Relaxed structures from a DFT study of one Hf atom on free-standing monolayer 1H-WS2 with one W vacancy

They can include metastable forms and reference structures, such as a clean host or a free molecule. Learned potentials proposed many of the starting structures, and made any amorphous part.

A slab (HfS54W26, net moment 2 μB), relaxed in r2SCAN+rVV10:
81
Lattice="14.2655 8.2362 0 -14.2655 8.2362 0 0 0 17" pbc="T T F"
S 3.174 1.833 6.94
S -0.006 1.944 6.926
S -7.904 4.565 6.934
S -4.75 4.575 6.937
S -1.595 4.63 6.934
S 1.594 4.617 6.937
S 4.748 4.577 6.936
S 7.902 4.562 6.936
S -9.469 7.309 6.937
S -6.327 7.312 6.933
S -3.172 7.336 6.935
S -0.001 7.345 6.933
S 3.169 7.337 6.93
S 6.325 7.313 6.933
S 9.455 7.301 6.934
S 12.581 7.265 6.936
S -7.928 10.059 6.937
S -4.771 10.056 6.935
S -1.588 10.072 6.936
S 1.586 10.072 6.933
S 4.768 10.058 6.933
S 7.929 10.062 6.937
S -3.216 12.774 6.933
S 3.214 12.778 6.93
S 1.679 15.497 6.924
S -3.164 1.826 6.953
S -0.002 12.822 6.952
Hf 0.016 0.009 8.501
W -4.75 2.744 8.502
W 4.752 2.744 8.5
W -1.592 2.821 8.502
W 1.603 2.791 8.5
W -9.482 5.475 8.5
W -6.328 5.486 8.502
W -3.178 5.513 8.503
W 0 5.524 8.5
W 3.175 5.517 8.499
W 6.326 5.485 8.501
W 9.479 5.473 8.503
W -11.046 8.231 8.5
W -7.9 8.226 8.501
W -4.757 8.234 8.502
W -1.587 8.249 8.501
W 1.587 8.249 8.498
W 4.752 8.235 8.499
W 7.898 8.23 8.502
W 11.022 8.204 8.503
W -6.352 10.973 8.502
W -3.189 10.962 8.502
W 0.001 10.988 8.499
W 3.185 10.964 8.498
W 6.35 10.974 8.5
W -1.653 13.68 8.501
W 1.649 13.683 8.499
S 0 12.821 10.048
S -3.164 1.826 10.052
S 3.174 1.832 10.059
S -0.004 1.944 10.076
S -7.906 4.564 10.067
S -4.75 4.575 10.068
S -1.592 4.631 10.069
S 1.595 4.618 10.062
S 4.746 4.577 10.064
S 7.901 4.562 10.068
S -9.47 7.309 10.063
S -6.328 7.312 10.071
S -3.171 7.337 10.069
S 0.001 7.345 10.066
S 3.169 7.337 10.068
S 6.322 7.313 10.068
S 9.455 7.301 10.072
S 12.582 7.264 10.067
S -7.93 10.059 10.065
S -4.771 10.056 10.069
S -1.586 10.072 10.065
S 1.587 10.072 10.063
S 4.766 10.058 10.066
S 7.927 10.062 10.066
S -3.215 12.774 10.072
S 3.213 12.777 10.068
S 1.68 15.496 10.075
